Relaxed point defects in BeHgZnTe3 (Imm2)

Each is one defect in a periodic cell, named by the atoms that it adds and removes. Nearby atoms may have rearranged, and its site needn't be the most stable one. Unless it was free, the lattice is the bulk crystal's, which may come from another functional.

Be in place of one Te atom (Be10Hg9Te26Zn9, charge -2), loosely relaxed in r2SCAN+rVV10:
54
Lattice="12.7675 0 0 0 12.7933 0 6.3838 6.3966 9.2968" pbc="T T T"
Be 12.698 8.452 0.007
Be 8.407 12.734 0.044
Be 4.169 12.718 0.064
Be 12.744 12.678 0.094
Te 4.168 6.29 1.204
Te 8.469 6.315 1.249
Te 4.26 2.108 1.344
Te 8.496 2.096 1.341
Te 12.715 6.329 1.326
Te 8.549 10.558 1.275
Te 12.767 2.085 1.371
Te 4.333 10.535 1.419
Te 12.788 10.538 1.403
Zn 6.289 6.758 2.753
Zn 2.135 2.049 2.914
Zn 10.624 2.042 2.907
Zn 6.376 2.217 2.943
Zn 2.099 6.343 2.861
Zn 10.572 6.369 2.869
Zn 10.631 10.447 2.926
Zn 2.162 10.47 2.941
Zn 6.591 10.268 2.962
Be 6.18 8.334 4.235
Te 6.502 4.428 4.303
Te 6.488 12.764 4.272
Te 10.723 4.194 4.394
Te 15.031 4.19 4.403
Te 10.72 12.663 4.385
Te 15.051 12.668 4.385
Te 10.333 8.393 4.525
Te 15.042 8.378 4.486
Hg 7.681 9.689 5.425
Hg 12.734 8.674 5.981
Hg 4.995 8.262 6.132
Hg 4.539 4.426 6.234
Hg 12.957 4.468 6.2
Hg 8.664 4.707 6.193
Hg 12.968 12.949 6.167
Hg 8.638 13.047 6.216
Hg 4.558 12.727 6.264
Te 16.957 10.515 7.945
Te 12.704 10.682 7.936
Te 16.989 14.931 7.95
Te 12.667 6.498 8.042
Te 8.408 10.701 7.958
Te 12.68 15.001 7.997
Te 8.414 15.128 7.999
Te 8.432 6.649 8.092
Te 16.959 6.392 8.164
Be 10.572 10.568 9.208
Be 14.857 10.6 9.242
Be 14.853 14.826 9.236
Be 19.045 10.609 9.274
Be 10.523 14.862 9.286

Be in place of one Te atom (Be10Hg9Te26Zn9, charge -4), loosely relaxed in r2SCAN+rVV10:
54
Lattice="12.7675 0 0 0 12.7933 0 6.3838 6.3966 9.2968" pbc="T T T"
Be 8.417 4.238 0.044
Be 12.746 4.317 0.085
Be 8.398 8.495 0.055
Be 12.675 8.516 0.07
Be 12.706 12.72 0.125
Be 8.416 12.756 0.062
Te 4.218 6.287 1.165
Te 4.216 10.686 1.173
Te 8.417 6.34 1.346
Te 4.235 2.105 1.379
Te 8.499 2.104 1.431
Te 12.763 2.123 1.449
Te 12.755 6.437 1.448
Te 8.412 10.65 1.364
Te 12.737 10.58 1.484
Zn 2.214 6.453 2.877
Zn 10.549 6.491 2.935
Zn 2.228 10.523 2.9
Zn 2.131 2.076 3.005
Zn 10.622 2.084 3.018
Zn 6.154 6.408 3.029
Zn 6.162 10.35 2.994
Zn 10.52 10.523 2.976
Zn 6.345 14.793 2.984
Be 5.359 8.407 4.003
Hg 7.59 8.312 4.061
Te 3.038 8.47 4.305
Te 6.487 4.153 4.425
Te 15.033 4.277 4.435
Te 6.468 12.624 4.402
Te 10.735 4.279 4.451
Te 10.729 12.706 4.482
Te 15.02 12.685 4.455
Te 10.203 8.494 4.625
Hg 13.035 8.685 5.394
Hg 4.518 4.609 6.316
Hg 8.678 4.595 6.312
Hg 12.986 4.61 6.291
Hg 5.782 8.819 6.334
Hg 8.647 12.704 6.373
Hg 12.989 12.737 6.383
Hg 4.516 12.822 6.373
Te 8.399 10.44 7.959
Te 12.732 10.493 8.003
Te 8.383 14.997 7.985
Te 12.691 15.022 7.977
Te 8.36 6.694 8.054
Te 12.705 6.692 8.056
Te 16.975 10.635 8.13
Te 16.928 15.031 8.057
Te 16.965 6.613 8.16
Be 10.526 6.414 9.248
Be 10.554 10.587 9.216
Be 10.528 14.888 9.239

Be in place of one Te atom (Be10Hg9Te26Zn9, charge +1, atomic moments summing to 0.6 μB), loosely relaxed in r2SCAN+rVV10:
54
Lattice="12.7675 0 0 0 12.7933 0 6.3838 6.3966 9.2968" pbc="T T T"
Be 8.389 4.144 0.001
Be 12.666 8.452 0.045
Be 12.696 12.694 0.031
Be 12.657 4.273 0.089
Te 8.541 10.527 1.228
Te 4.135 10.595 1.225
Te 8.499 1.997 1.325
Te 4.184 2.06 1.306
Te 12.706 2.079 1.348
Te 4.222 6.302 1.285
Te 8.521 6.301 1.269
Te 12.756 6.383 1.4
Te 12.724 10.562 1.387
Zn 6.324 10.827 2.482
Zn 6.343 2.409 2.656
Zn 6.4 6.198 2.781
Zn 2.056 2.064 2.886
Zn 2.135 6.36 2.919
Zn 10.618 6.414 2.942
Zn 10.584 10.409 2.94
Zn 2.1 10.485 2.927
Zn 10.611 14.804 2.933
Te 15.022 12.688 4.337
Te 10.711 4.176 4.363
Te 14.996 4.176 4.38
Te 10.734 12.625 4.364
Te 6.537 4.188 4.479
Te 15.202 8.427 4.495
Hg 7.278 8.007 4.622
Te 10.314 8.423 4.603
Te 6.591 12.162 4.634
Hg 12.882 8.652 6.02
Be 6.891 10.203 6.014
Hg 4.377 4.448 6.199
Hg 12.916 4.433 6.165
Hg 4.375 12.932 6.17
Hg 12.968 12.939 6.16
Hg 8.861 4.545 6.342
Hg 5 8.735 6.261
Hg 8.993 12.933 6.439
Te 8.319 10.575 7.932
Te 12.679 10.68 7.949
Te 12.655 6.486 7.978
Te 16.964 6.512 8.003
Te 8.341 6.65 7.969
Te 8.396 15.035 8.042
Te 12.661 14.989 7.972
Te 16.961 14.983 7.981
Te 16.912 10.746 8.09
Be 10.488 6.374 9.191
Be 10.604 10.547 9.245
Be 14.793 14.796 9.212
Be 14.793 19.108 9.224
Be 10.545 14.829 9.258

Be in place of one Te atom (Be10Hg9Te26Zn9, charge +3, atomic moments summing to 0.4 μB), loosely relaxed in r2SCAN+rVV10:
54
Lattice="12.7675 0 0 0 12.7933 0 6.3838 6.3966 9.2968" pbc="T T T"
Be 4.131 4.323 0.047
Be 8.324 4.28 0.046
Be 4.08 8.465 0.001
Be 8.352 8.483 0.013
Be 4.122 12.617 0.04
Be 8.353 12.702 0.038
Te 4.121 2.073 1.326
Te 8.446 2.096 1.277
Te 8.419 6.375 1.333
Te 12.697 10.484 1.346
Te 4.187 10.554 1.34
Te 8.423 10.595 1.319
Te 4.168 6.38 1.357
Te 12.678 6.442 1.38
Zn 10.517 10.523 2.843
Zn 6.435 2.029 2.936
Zn 6.312 6.299 2.876
Zn 2.064 6.351 2.895
Zn 10.498 6.37 2.879
Zn 2.081 10.481 2.868
Zn 6.321 10.547 2.873
Zn 10.208 14.882 3.134
Zn 2.395 14.822 3.261
Te 10.831 4.243 4.344
Te 10.839 12.69 4.265
Te 6.366 4.175 4.383
Te 14.888 4.246 4.442
Te 6.442 8.421 4.382
Te 10.788 8.457 4.411
Te 14.913 12.589 4.419
Te 6.418 12.673 4.376
Te 14.992 8.423 4.454
Hg 8.65 8.745 6.048
Hg 8.733 13.103 5.986
Hg 8.66 4.264 6.056
Hg 4.466 8.716 6.225
Hg 4.366 12.964 6.192
Hg 4.364 4.446 6.259
Hg 12.984 8.755 6.273
Hg 12.934 13.029 6.261
Hg 12.922 4.437 6.36
Te 16.844 10.738 8.037
Te 8.323 10.764 8.022
Te 8.351 14.972 7.982
Te 16.843 15.003 8.002
Te 8.329 6.43 8.075
Te 12.603 6.535 8.08
Te 16.9 6.531 8.092
Te 12.594 10.792 8.055
Te 12.595 15.02 8.066
Be 18.965 18.62 9.049
Be 8.567 8.603 9.07
Be 18.935 11.138 9.053
Be 18.969 14.855 9.252

Be in place of one Te atom (Be10Hg9Te26Zn9, charge -1, atomic moments summing to 0.6 μB), loosely relaxed in r2SCAN+rVV10:
54
Lattice="12.7675 0 0 0 12.7933 0 6.3838 6.3966 9.2968" pbc="T T T"
Be 12.667 4.254 0.031
Be 4.174 12.75 0.008
Be 8.412 12.738 0.034
Be 12.729 12.719 0.046
Te 4.166 6.305 1.191
Te 4.267 2.074 1.347
Te 8.496 2.082 1.349
Te 8.473 6.353 1.271
Te 4.293 10.539 1.339
Te 8.54 10.553 1.294
Te 12.761 2.097 1.355
Te 12.728 6.379 1.357
Te 12.781 10.578 1.365
Zn 6.294 6.722 2.725
Zn 2.126 2.041 2.894
Zn 10.634 2.055 2.902
Zn 2.124 6.328 2.868
Zn 10.574 6.382 2.893
Zn 6.507 10.151 2.896
Zn 2.156 10.516 2.894
Zn 10.645 10.504 2.909
Zn 6.385 2.079 2.951
Te 6.495 4.374 4.277
Be 6.048 8.232 4.311
Te 6.51 12.56 4.288
Te 10.733 4.205 4.388
Te 15.046 4.181 4.385
Te 15.093 8.413 4.447
Te 10.743 12.687 4.382
Te 15.06 12.676 4.377
Te 10.421 8.447 4.523
Hg 7.796 9.188 5.67
Hg 12.86 8.685 6.074
Hg 4.543 4.482 6.21
Hg 12.971 4.455 6.171
Hg 8.661 4.614 6.187
Hg 4.876 8.611 6.234
Hg 4.566 12.86 6.221
Hg 8.664 12.97 6.211
Hg 12.985 12.973 6.155
Te 12.684 6.485 8.016
Te 8.42 6.626 8.02
Te 8.397 10.715 7.991
Te 12.69 10.724 7.963
Te 16.928 10.677 8.034
Te 12.679 15.012 7.982
Te 16.979 14.987 7.956
Te 8.393 15.087 7.959
Te 16.951 6.462 8.106
Be 10.562 10.547 9.231
Be 14.841 14.847 9.229
Be 10.505 14.862 9.236
Be 14.801 10.605 9.295
Be 19.075 14.877 9.295

Be in place of one Te atom (Be10Hg9Te26Zn9, charge -3, atomic moments summing to 0.6 μB), loosely relaxed in r2SCAN+rVV10:
54
Lattice="12.7675 0 0 0 12.7933 0 6.3838 6.3966 9.2968" pbc="T T T"
Be 8.405 8.5 0.041
Be 8.438 12.799 0.045
Be 8.413 4.244 0.07
Be 12.739 4.287 0.084
Be 12.681 8.499 0.059
Be 12.719 12.715 0.131
Te 4.18 6.238 1.117
Te 4.225 10.622 1.225
Te 8.448 10.667 1.34
Te 4.249 2.081 1.394
Te 8.503 2.117 1.439
Te 8.413 6.368 1.357
Te 12.755 6.407 1.426
Te 12.762 2.105 1.458
Te 12.752 10.568 1.464
Zn 2.196 6.345 2.842
Zn 6.128 6.491 2.94
Zn 10.565 6.461 2.923
Zn 2.197 10.464 2.923
Zn 6.255 10.476 2.947
Zn 6.361 2.073 2.995
Zn 10.555 10.522 2.966
Zn 2.134 14.812 2.992
Zn 10.626 14.866 3.019
Be 5.321 8.456 4.06
Hg 7.613 8.454 4.069
Te 15.697 8.361 4.333
Te 15.033 4.21 4.428
Te 6.474 4.264 4.407
Te 10.737 4.267 4.444
Te 6.469 12.674 4.425
Te 15.022 12.63 4.453
Te 10.711 12.693 4.484
Te 10.298 8.48 4.608
Hg 13.07 8.776 5.613
Hg 4.486 4.595 6.308
Hg 8.682 4.59 6.289
Hg 12.982 4.581 6.263
Hg 12.969 12.8 6.333
Hg 5.692 8.87 6.36
Hg 8.657 12.7 6.402
Hg 4.48 12.832 6.366
Te 8.37 10.431 7.929
Te 12.716 6.643 8.038
Te 12.73 10.573 8.014
Te 8.384 15.004 7.98
Te 12.687 15.023 7.984
Te 8.394 6.628 8.076
Te 16.992 6.608 8.145
Te 16.953 10.668 8.147
Te 16.931 15.039 8.051
Be 10.518 10.521 9.194
Be 10.523 14.848 9.229
Be 10.566 6.393 9.277

One interstitial Zn atom (Be25Hg25Te75Zn26, charge +2), relaxed in r2SCAN+rVV10:
151
Lattice="10.6396 10.6611 9.2968 -10.6396 10.6611 9.2968 10.6396 -10.6611 9.2968" pbc="T T T"
Zn 2.13 -2.097 2.864
Zn -2.127 2.147 2.871
Zn 2.138 2.144 2.866
Te 2.147 0.011 4.387
Te -2.123 4.269 4.386
Te 2.133 4.262 4.389
Hg 4.264 -4.264 6.183
Hg 0.018 0.049 6.166
Hg 4.276 -0.021 6.204
Hg -4.25 4.289 6.188
Hg 0.004 4.272 6.192
Hg 4.27 4.266 6.179
Te 8.523 -6.382 8.011
Te 4.249 -2.14 8.006
Te 8.523 -2.146 8.005
Te 0.004 2.139 8.009
Te 4.264 2.137 8.003
Te 8.511 2.135 8.007
Te -4.252 6.397 8.022
Te -0.003 6.4 7.999
Te 4.25 6.399 7.99
Te 8.522 6.399 7.99
Be 6.386 1.963 9.215
Be 6.386 6.396 9.224
Be 10.64 -10.64 9.296
Be 6.385 -6.363 9.288
Be 10.638 -6.409 9.325
Be 6.386 -2.164 9.285
Be 2.137 -2.12 9.32
Be 10.637 -2.119 9.321
Be -2.119 2.128 9.304
Be 2.135 2.108 9.292
Be 10.64 2.109 9.296
Be -2.119 6.394 9.302
Be 2.121 6.396 9.274
Be -6.384 10.658 9.3
Be -2.118 10.66 9.303
Te 10.639 -8.535 10.632
Te 6.388 -4.261 10.617
Te 10.649 -4.262 10.615
Te 2.133 0.002 10.631
Te 6.384 -0.044 10.618
Te 10.635 0.005 10.634
Te -2.118 4.262 10.62
Te 2.122 4.259 10.58
Te 6.381 4.282 10.61
Te 10.655 4.258 10.587
Te -6.384 8.525 10.619
Te -2.117 8.526 10.617
Te 2.121 8.531 10.578
Te 6.382 8.511 10.606
Te 10.657 8.532 10.586
Zn 4.257 -4.265 12.162
Zn 8.52 -4.263 12.161
Zn 12.767 -4.268 12.174
Zn 4.256 -0.013 12.168
Zn 8.51 -0.014 12.171
Zn 12.774 -0.017 12.165
Zn 0.018 4.221 12.156
Zn 4.175 4.23 12.175
Zn 8.591 4.225 12.168
Zn 12.767 4.218 12.162
Zn -4.25 8.532 12.166
Zn 0.017 8.566 12.151
Zn 4.177 8.559 12.171
Zn 8.59 8.571 12.164
Zn -4.253 12.794 12.167
Zn -0.005 12.8 12.17
Zn 4.255 12.805 12.168
Zn 6.4 6.396 12.401
Te 0.03 6.396 13.637
Te 12.759 6.392 13.641
Te 4.262 -2.137 13.683
Te 8.517 -2.139 13.685
Te 12.773 -2.138 13.686
Te -0.006 2.116 13.689
Te 4.282 2.12 13.686
Te 8.504 2.121 13.684
Te 12.781 2.112 13.689
Te -4.247 6.393 13.68
Te 4.158 6.396 13.75
Te 8.651 6.397 13.738
Te -4.251 10.664 13.682
Te -0.008 10.669 13.687
Te 4.28 10.665 13.683
Te 8.504 10.67 13.683
Te -4.251 14.927 13.672
Te 0.003 14.923 13.687
Te 4.261 14.928 13.682
Hg 6.39 -2.16 15.485
Hg 2.136 -2.14 15.488
Hg 10.645 -2.133 15.489
Hg 14.908 -2.127 15.476
Hg 2.133 2.084 15.467
Hg 6.394 2.069 15.515
Hg 10.652 2.086 15.466
Hg -2.139 2.159 15.502
Hg 14.916 2.156 15.5
Hg -2.105 6.392 15.483
Hg -2.14 10.637 15.501
Hg 2.129 10.713 15.462
Hg 6.393 10.718 15.514
Hg -2.133 14.924 15.477
Hg 2.133 14.932 15.489
Hg 6.438 6.392 15.62
Hg 1.783 6.392 15.742
Hg 11.018 6.397 15.746
Te 2.128 -0.009 17.305
Te 6.389 -0.034 17.317
Te 10.644 -0.004 17.305
Te 14.901 0.003 17.301
Te 19.148 0.002 17.302
Te 2.136 4.195 17.337
Te 6.393 4.217 17.314
Te 10.641 4.194 17.332
Te 14.89 4.276 17.304
Te 2.136 8.598 17.332
Te 6.392 8.571 17.318
Te 10.64 8.601 17.331
Te 2.128 12.802 17.307
Te 6.39 12.825 17.316
Te 2.134 17.057 17.303
Be 17.024 0.167 18.513
Be 12.774 0.025 18.592
Be 4.27 4.27 18.616
Be 8.51 4.267 18.617
Be 12.776 4.252 18.619
Be 4.268 8.521 18.618
Be 8.511 8.524 18.62
Be 4.257 12.789 18.598
Be 0.01 17.057 18.576
Be 4.256 17.055 18.599
Te 4.264 2.129 19.91
Te 8.512 2.129 19.913
Te 12.769 2.13 19.93
Te 17.024 2.177 19.913
Te 4.255 6.396 19.912
Te 8.52 6.396 19.913
Te 12.764 6.397 19.913
Te 4.262 10.659 19.915
Te 8.513 10.66 19.917
Te 4.254 14.921 19.917
Zn 6.389 6.396 21.454
Zn 10.646 6.394 21.47
Zn 10.639 10.648 21.468
Zn 6.386 10.658 21.469
Zn 6.387 14.918 21.465
Te 6.388 8.523 22.973
Te 10.646 8.523 22.985
Te 6.388 12.787 22.983
Hg 8.509 8.533 24.773

One interstitial Be atom (Be26Hg25Te75Zn25, charge +2), relaxed in r2SCAN+rVV10:
151
Lattice="10.6396 10.6611 9.2968 -10.6396 10.6611 9.2968 10.6396 -10.6611 9.2968" pbc="T T T"
Zn -2.128 2.134 2.841
Zn 2.145 2.132 2.844
Te 2.224 -0.018 4.346
Te -2.118 4.257 4.371
Te 2.123 4.255 4.373
Hg 0.003 0.361 5.906
Hg 4.347 -4.278 6.197
Hg 4.328 0.005 6.208
Hg -4.24 4.257 6.175
Hg -0.001 4.274 6.197
Hg 4.242 4.258 6.173
Te 8.525 -6.404 7.999
Te 4.28 -2.14 7.993
Te 8.524 -2.142 8
Te 0.008 2.105 8.011
Te 4.276 2.136 7.991
Te 8.525 2.112 7.999
Te -4.246 6.384 7.987
Te 0.009 6.398 7.996
Te 4.264 6.385 7.985
Te 8.523 6.388 8.003
Be 6.401 -6.407 9.287
Be 2.177 -2.082 9.277
Be 6.402 -2.124 9.288
Be 2.165 2.124 9.28
Be 6.399 2.134 9.281
Be -6.367 6.395 9.278
Be -2.124 6.396 9.278
Be 2.144 6.397 9.278
Be 6.386 6.394 9.276
Te 10.649 -8.538 10.608
Te 6.402 -4.266 10.596
Te 10.65 -4.268 10.602
Te 2.148 0.005 10.605
Te 6.392 -0.001 10.59
Te 10.65 0.002 10.611
Te -2.114 4.259 10.587
Te 2.131 4.259 10.586
Te 6.384 4.266 10.588
Te 10.648 4.263 10.595
Te -6.367 8.526 10.589
Te -2.114 8.533 10.587
Te 2.133 8.534 10.586
Te 6.383 8.526 10.585
Te 10.646 8.524 10.596
Zn 0.012 0.019 12.143
Zn 4.283 0.015 12.149
Zn 8.511 0.003 12.14
Zn 12.788 0.006 12.141
Zn -4.243 4.268 12.139
Zn 0.009 4.269 12.146
Zn 4.26 4.268 12.139
Zn 8.519 4.283 12.118
Zn 12.776 4.278 12.119
Zn -4.242 8.535 12.14
Zn 0.011 8.535 12.145
Zn 4.262 8.535 12.141
Zn 8.515 8.517 12.116
Zn 12.777 8.516 12.118
Zn -4.26 12.79 12.145
Zn 0.011 12.781 12.15
Zn 4.279 12.789 12.149
Zn 8.535 -4.261 12.162
Zn 12.763 -4.264 12.168
Zn 4.424 -4.261 12.285
Te 8.427 2.152 13.64
Te 12.857 2.152 13.644
Te 8.408 6.399 13.65
Te 8.427 10.644 13.639
Te 4.24 -2.103 13.688
Te 8.519 -2.121 13.669
Te 12.764 -2.121 13.668
Te 0.004 2.14 13.661
Te 4.239 2.142 13.662
Te -4.217 6.4 13.651
Te -0.002 6.401 13.656
Te 4.215 6.4 13.651
Te 12.866 6.397 13.65
Te -4.229 10.659 13.661
Te 0.007 10.658 13.666
Te 4.242 10.659 13.664
Te -4.233 14.899 13.689
Te 0.005 14.901 13.68
Te 4.242 14.903 13.689
Hg 10.637 1.778 15.208
Hg 10.634 6.428 15.24
Hg 6.397 -2.161 15.473
Hg 14.879 -2.16 15.472
Hg 10.638 -2.14 15.491
Hg -2.112 2.126 15.484
Hg 2.113 2.126 15.482
Hg 6.321 2.097 15.504
Hg 14.966 2.102 15.5
Hg -2.107 6.385 15.489
Hg 2.095 6.383 15.49
Hg 6.279 6.377 15.498
Hg -2.112 10.64 15.485
Hg 2.119 10.64 15.485
Hg 6.326 10.663 15.505
Hg -2.11 14.911 15.514
Hg 2.115 14.913 15.515
Te 10.65 4.282 17.249
Te 2.133 0.002 17.293
Te 6.384 -0.024 17.288
Te 10.649 0.027 17.309
Te 14.914 -0.021 17.285
Te 19.166 0.002 17.293
Te 6.383 4.25 17.291
Te 2.136 4.255 17.294
Te 14.918 4.253 17.29
Te 2.135 8.519 17.296
Te 6.378 8.519 17.289
Te 10.649 8.524 17.258
Te 2.132 12.773 17.295
Te 6.382 12.795 17.289
Te 2.136 17.049 17.3
Be 10.652 6.398 18.476
Be 0.011 0.003 18.583
Be 4.26 -0.005 18.577
Be 8.494 0.007 18.579
Be 12.806 0.008 18.578
Be 17.038 -0.004 18.575
Be 8.495 4.209 18.568
Be 12.808 4.21 18.568
Be 0.012 4.257 18.589
Be 4.26 4.252 18.585
Be 0.011 8.53 18.591
Be 4.258 8.536 18.585
Be 8.482 8.578 18.573
Be 0.009 12.783 18.585
Be 4.258 12.794 18.578
Be 8.492 12.785 18.579
Be 0.01 17.055 18.584
Te 4.266 2.129 19.888
Te 8.517 2.125 19.902
Te 12.783 2.126 19.903
Te 17.029 2.13 19.887
Te 4.255 6.394 19.892
Te 8.522 6.394 19.904
Te 12.775 6.396 19.904
Te 4.266 10.66 19.888
Te 8.514 10.664 19.901
Te 4.272 14.925 19.886
Zn 6.38 10.67 21.442
Zn 6.232 6.397 21.582
Zn 10.646 6.401 21.553
Te 6.402 8.556 22.985
Te 10.642 8.56 22.975
Te 6.411 12.8 22.955
Hg 8.525 8.516 24.808
Hg 12.752 8.516 24.809
